Relaxed structures: P63/mmc V2AlC(0001) on F-43m ZnS(111)B

7 cells of V2AlC(0001) on 4 of ZnS(111)B, with [1-540] along [10-1]; the film is strained by −0.3% and −0.3% in the plane and +0.2% along its normal. The learned potential PET-MAD placed the film on the substrate, for up to three pairs of terminations. DFT then relaxed up to 6 Å on each side of the interface, with the rest of the substrate held and the rest of the film rigid, and the same atoms of each slab alone.

The interface (14 Al, 14 C, 32 S, 28 V and 32 Zn atoms), relaxed in r2SCAN+rVV10:
120
Lattice="7.595 0 0 3.7975 6.5775 0 0 0 50.4" pbc="T T F"
S 5.033 0.703 6.824
Zn 3.96 1.877 8.417
Zn 9.3 5.765 8.426
Zn 7.683 2.244 9.124
S 2.047 3.372 9.18
Zn 5.662 5.463 9.392
S 7.522 0.006 9.521
S 5.664 3.227 9.518
S 7.532 6.544 9.791
Zn 1.961 3.324 11.608
Zn 7.583 0.013 11.871
Zn 5.701 3.275 11.869
Zn 7.558 6.557 12.047
S 1.864 1.172 12.618
S 7.644 4.317 12.617
S 3.797 4.386 12.598
S 5.692 1.096 12.657
Zn 1.899 1.096 14.949
Zn 5.696 1.096 14.949
Zn 3.798 4.385 14.949
Zn 7.595 4.385 14.949
S 3.798 2.192 15.724
S 7.595 2.192 15.724
S 5.696 5.481 15.724
S 9.494 5.481 15.724
Zn 3.798 2.192 18.05
Zn 7.595 2.192 18.05
Zn 5.696 5.481 18.05
Zn 9.494 5.481 18.05
S 0 0 18.825
S 3.798 0 18.825
S 1.899 3.289 18.825
S 5.696 3.289 18.825
Zn 0 0 21.15
Zn 3.798 0 21.15
Zn 1.899 3.289 21.15
Zn 5.696 3.289 21.15
S 1.899 1.096 21.925
S 5.696 1.096 21.925
S 3.798 4.385 21.925
S 7.595 4.385 21.925
Zn 1.899 1.096 24.251
Zn 5.696 1.096 24.251
Zn 3.798 4.385 24.251
Zn 7.595 4.385 24.251
S 3.798 2.192 25.026
S 7.595 2.192 25.026
S 5.696 5.481 25.026
S 9.494 5.481 25.026
Zn 3.851 2.103 27.325
Zn 7.646 2.283 27.325
Zn 5.593 5.479 27.325
Zn 9.494 5.481 27.426
S 7.576 0.122 28.11
S 2.015 3.244 28.11
S 7.499 6.499 28.11
S 5.696 3.288 28.18
Zn 2.934 0.003 30.357
Zn 0.437 0.746 30.356
Zn 2.329 2.537 30.356
Zn 5.692 3.291 30.494
S 5.257 0.703 30.865
S 8.158 4.202 30.864
S 3.673 4.965 30.864
V 6.775 0.119 32.553
V 1.899 1.096 32.554
V 4.628 2.014 32.636
V 7.335 3.001 32.634
V 2.414 3.939 32.552
V 5.125 4.848 32.634
V 7.902 5.806 32.555
C 3.515 0.791 33.706
C 6.238 1.717 33.721
C 8.95 2.648 33.704
C 4.065 3.606 33.723
C 6.787 4.543 33.722
C 9.494 5.481 33.713
C 4.625 6.427 33.704
V 5.15 0.463 34.835
V 7.859 1.384 34.81
V 2.966 2.368 34.81
V 5.697 3.288 34.842
V 8.42 4.228 34.834
V 3.523 5.176 34.835
V 6.265 6.114 34.809
Al 6.782 0.156 36.986
Al 1.899 1.096 36.986
Al 4.612 2.035 36.986
Al 7.324 2.975 36.986
Al 2.442 3.915 36.986
Al 5.154 4.854 36.986
Al 7.867 5.794 36.986
V 5.154 0.471 39.136
V 7.866 1.41 39.136
V 2.984 2.35 39.136
V 5.696 3.29 39.136
V 8.409 4.229 39.136
V 3.526 5.169 39.136
V 6.239 6.109 39.136
C 3.526 0.784 40.273
C 6.239 1.724 40.273
C 8.951 2.664 40.273
C 4.069 3.603 40.273
C 6.781 4.543 40.273
C 9.494 5.483 40.273
C 4.611 6.422 40.273
V 6.783 0.156 41.399
V 1.9 1.096 41.399
V 4.613 2.035 41.399
V 7.325 2.975 41.399
V 2.443 3.915 41.399
V 5.155 4.854 41.399
V 7.868 5.794 41.399
Al 5.16 0.472 43.606
Al 7.873 1.412 43.606
Al 2.99 2.351 43.606
Al 5.703 3.291 43.606
Al 8.415 4.231 43.606
Al 3.533 5.17 43.606
Al 6.245 6.11 43.606

The slab of F-43m ZnS(111)B alone (32 S and 32 Zn atoms), relaxed in r2SCAN+rVV10:
64
Lattice="7.595 0 0 3.7975 6.5775 0 0 0 38.4" pbc="T T F"
S 5.033 0.703 6.945
Zn 3.96 1.877 8.538
Zn 9.3 5.765 8.547
Zn 7.683 2.244 9.245
S 2.047 3.372 9.301
Zn 5.662 5.463 9.513
S 7.522 0.006 9.642
S 5.664 3.227 9.639
S 7.532 6.544 9.912
Zn 1.961 3.324 11.729
Zn 7.583 0.013 11.992
Zn 5.701 3.275 11.99
Zn 7.558 6.557 12.168
S 1.864 1.172 12.739
S 7.644 4.317 12.739
S 3.797 4.386 12.719
S 5.692 1.096 12.779
Zn 1.899 1.096 15.07
Zn 5.696 1.096 15.07
Zn 3.798 4.385 15.07
Zn 7.595 4.385 15.07
S 3.798 2.192 15.845
S 7.595 2.192 15.845
S 5.696 5.481 15.845
S 9.494 5.481 15.845
Zn 3.798 2.192 18.171
Zn 7.595 2.192 18.171
Zn 5.696 5.481 18.171
Zn 9.494 5.481 18.171
S 0 0 18.946
S 3.798 0 18.946
S 1.899 3.289 18.946
S 5.696 3.289 18.946
Zn 0 0 21.271
Zn 3.798 0 21.271
Zn 1.899 3.289 21.271
Zn 5.696 3.289 21.271
S 1.899 1.096 22.047
S 5.696 1.096 22.047
S 3.798 4.385 22.047
S 7.595 4.385 22.047
Zn 1.899 1.096 24.372
Zn 5.696 1.096 24.372
Zn 3.798 4.385 24.372
Zn 7.595 4.385 24.372
S 3.798 2.192 25.147
S 7.595 2.192 25.147
S 5.696 5.481 25.147
S 9.494 5.481 25.147
Zn 3.813 2.202 27.475
Zn 7.574 2.202 27.475
Zn 5.694 5.459 27.475
Zn 9.492 5.48 27.46
S 5.694 3.288 28.227
S 0.014 0.009 28.257
S 3.778 0.009 28.255
S 1.896 3.268 28.257
Zn 9.487 3.748 30.522
Zn 7.988 6.346 30.521
Zn 10.987 6.346 30.521
Zn 5.69 3.288 30.569
S 5.69 1.142 31.463
S 3.832 4.36 31.463
S 7.548 4.361 31.463

The strained slab of P63/mmc V2AlC(0001) alone (14 Al, 14 C and 28 V atoms), relaxed in r2SCAN+rVV10:
56
Lattice="7.595 0 0 3.7975 6.5775 0 0 0 24" pbc="T T F"
V 6.783 0.157 6.503
V 1.901 1.097 6.503
V 4.613 2.036 6.503
V 7.326 2.976 6.503
V 2.443 3.916 6.503
V 5.156 4.855 6.503
V 7.868 5.795 6.503
C 3.527 0.782 7.55
C 6.24 1.722 7.55
C 8.952 2.661 7.55
C 4.07 3.601 7.55
C 6.782 4.541 7.55
C 9.495 5.48 7.551
C 4.612 6.42 7.55
V 5.153 0.468 8.704
V 7.866 1.408 8.704
V 2.983 2.347 8.704
V 5.696 3.287 8.704
V 8.408 4.227 8.704
V 3.526 5.166 8.704
V 6.238 6.106 8.704
Al 6.782 0.155 10.872
Al 1.9 1.095 10.872
Al 4.612 2.035 10.872
Al 7.325 2.974 10.872
Al 2.442 3.914 10.872
Al 5.155 4.854 10.872
Al 7.867 5.793 10.872
V 5.155 0.47 13.023
V 7.867 1.41 13.023
V 2.985 2.349 13.023
V 5.697 3.289 13.023
V 8.41 4.229 13.023
V 3.527 5.168 13.023
V 6.24 6.108 13.023
C 3.527 0.784 14.159
C 6.24 1.723 14.159
C 8.952 2.663 14.159
C 4.07 3.603 14.159
C 6.782 4.542 14.159
C 9.495 5.482 14.159
C 4.612 6.422 14.159
V 6.784 0.156 15.285
V 1.901 1.095 15.285
V 4.614 2.035 15.285
V 7.326 2.974 15.285
V 2.444 3.914 15.285
V 5.156 4.854 15.285
V 7.869 5.793 15.285
Al 5.161 0.471 17.493
Al 7.873 1.411 17.493
Al 2.991 2.351 17.493
Al 5.703 3.29 17.493
Al 8.416 4.23 17.493
Al 3.533 5.17 17.493
Al 6.246 6.109 17.493

The interface (14 Al, 14 C, 32 S, 28 V and 32 Zn atoms), relaxed in r2SCAN+rVV10:
120
Lattice="7.595 0 0 3.7975 6.5775 0 0 0 50.4" pbc="T T F"
Zn 5.695 1.235 7.463
Zn 3.918 4.321 7.461
Zn 7.482 4.325 7.463
S 3.657 2.116 7.561
S 7.733 2.116 7.562
S 9.497 5.485 7.606
S 5.697 5.645 7.565
Zn 3.785 2.186 9.883
Zn 7.609 2.187 9.884
Zn 5.697 5.496 9.885
Zn 9.496 5.483 9.983
S 0.006 0.004 10.711
S 3.794 0.004 10.711
S 1.9 3.284 10.711
S 5.697 3.288 10.695
Zn 0 0 13.029
Zn 3.798 0 13.029
Zn 1.899 3.289 13.029
Zn 5.696 3.289 13.029
S 1.899 1.096 13.804
S 5.696 1.096 13.804
S 3.798 4.385 13.804
S 7.595 4.385 13.804
Zn 1.899 1.096 16.13
Zn 5.696 1.096 16.13
Zn 3.798 4.385 16.13
Zn 7.595 4.385 16.13
S 3.798 2.192 16.905
S 7.595 2.192 16.905
S 5.696 5.481 16.905
S 9.494 5.481 16.905
Zn 3.798 2.192 19.23
Zn 7.595 2.192 19.23
Zn 5.696 5.481 19.23
Zn 9.494 5.481 19.23
S 0 0 20.006
S 3.798 0 20.006
S 1.899 3.289 20.006
S 5.696 3.289 20.006
Zn 0 0 22.331
Zn 3.798 0 22.331
Zn 1.899 3.289 22.331
Zn 5.696 3.289 22.331
S 1.899 1.096 23.106
S 5.696 1.096 23.106
S 3.798 4.385 23.106
S 7.595 4.385 23.106
Zn 1.9 1.102 25.346
Zn 3.758 4.412 25.439
Zn 5.704 1.121 25.47
Zn 7.625 4.362 25.48
S 3.72 2.198 26.123
S 5.687 5.541 26.113
S 7.691 2.131 26.245
S 9.495 5.516 26.375
S 5.671 3.216 28.254
Zn 5.678 5.65 28.424
Zn 3.596 2.259 28.499
Zn 7.711 2.048 28.674
Zn 9.393 5.596 28.749
S 3.672 0.176 29.421
S 9.41 3.41 29.711
S 3.863 6.484 29.882
Zn 6.16 3.818 30.245
V 3.491 0.376 31.915
V 8.281 1.348 31.913
V 2.928 3.229 31.948
V 7.859 4.125 31.991
V 5.05 5.155 31.982
V 10.007 6.079 31.993
V 5.613 2.259 32.059
C 2.372 1.645 32.97
C 6.731 5.41 33.02
C 5.07 0.69 33.082
C 7.259 2.599 33.087
C 4.544 3.555 33.069
C 9.47 4.479 33.06
C 3.994 6.393 33.098
V 1.844 0.112 34.172
V 6.715 1.04 34.22
V 3.982 1.971 34.19
V 8.902 2.9 34.196
V 6.177 3.868 34.197
V 3.469 4.789 34.205
V 8.338 5.718 34.193
Al 3.464 0.407 36.354
Al 8.346 1.347 36.354
Al 5.634 2.287 36.354
Al 2.921 3.226 36.354
Al 7.804 4.166 36.354
Al 5.091 5.105 36.354
Al 9.974 6.045 36.354
V 1.836 0.092 38.504
V 6.719 1.032 38.504
V 4.006 1.972 38.504
V 8.889 2.911 38.504
V 6.176 3.851 38.504
V 3.464 4.791 38.504
V 8.346 5.73 38.504
C 5.091 0.718 39.641
C 2.379 1.658 39.641
C 7.261 2.598 39.641
C 4.549 3.537 39.641
C 9.431 4.477 39.641
C 6.719 5.417 39.641
C 4.006 6.356 39.641
V 3.465 0.407 40.767
V 8.348 1.347 40.767
V 5.635 2.286 40.767
V 2.923 3.226 40.767
V 7.805 4.166 40.767
V 5.093 5.105 40.767
V 9.975 6.045 40.767
Al 1.842 0.091 42.974
Al 6.725 1.031 42.974
Al 4.012 1.97 42.974
Al 8.895 2.91 42.974
Al 6.182 3.85 42.974
Al 3.47 4.789 42.974
Al 8.352 5.729 42.974

The slab of F-43m ZnS(111)B alone (32 S and 32 Zn atoms), relaxed in r2SCAN+rVV10:
64
Lattice="7.595 0 0 3.7975 6.5775 0 0 0 35.84" pbc="T T F"
Zn 5.695 1.235 6.572
Zn 3.918 4.321 6.57
Zn 7.482 4.325 6.572
S 3.657 2.116 6.67
S 7.733 2.116 6.671
S 9.497 5.485 6.715
S 5.697 5.645 6.674
Zn 3.785 2.186 8.991
Zn 7.609 2.187 8.993
Zn 5.697 5.496 8.994
Zn 9.496 5.483 9.092
S 0.006 0.004 9.82
S 3.794 0.004 9.82
S 1.9 3.284 9.82
S 5.697 3.288 9.804
Zn 0 0 12.138
Zn 3.798 0 12.138
Zn 1.899 3.289 12.138
Zn 5.696 3.289 12.138
S 1.899 1.096 12.913
S 5.696 1.096 12.913
S 3.798 4.385 12.913
S 7.595 4.385 12.913
Zn 1.899 1.096 15.239
Zn 5.696 1.096 15.239
Zn 3.798 4.385 15.239
Zn 7.595 4.385 15.239
S 3.798 2.192 16.014
S 7.595 2.192 16.014
S 5.696 5.481 16.014
S 9.494 5.481 16.014
Zn 3.798 2.192 18.339
Zn 7.595 2.192 18.339
Zn 5.696 5.481 18.339
Zn 9.494 5.481 18.339
S 0 0 19.115
S 3.798 0 19.115
S 1.899 3.289 19.115
S 5.696 3.289 19.115
Zn 0 0 21.44
Zn 3.798 0 21.44
Zn 1.899 3.289 21.44
Zn 5.696 3.289 21.44
S 1.899 1.096 22.215
S 5.696 1.096 22.215
S 3.798 4.385 22.215
S 7.595 4.385 22.215
Zn 1.917 1.105 24.542
Zn 5.674 1.105 24.542
Zn 3.796 4.359 24.542
Zn 7.594 4.383 24.539
S 7.593 2.186 25.267
S 5.691 5.48 25.268
S 9.495 5.481 25.268
S 3.796 2.189 25.443
Zn 7.591 2.031 27.565
Zn 5.558 5.554 27.565
Zn 9.626 5.555 27.565
Zn 3.793 2.187 27.822
S 5.752 3.318 28.464
S 9.429 3.319 28.464
S 7.592 6.501 28.464
S 3.795 6.573 28.55
Zn 7.59 4.379 29.268
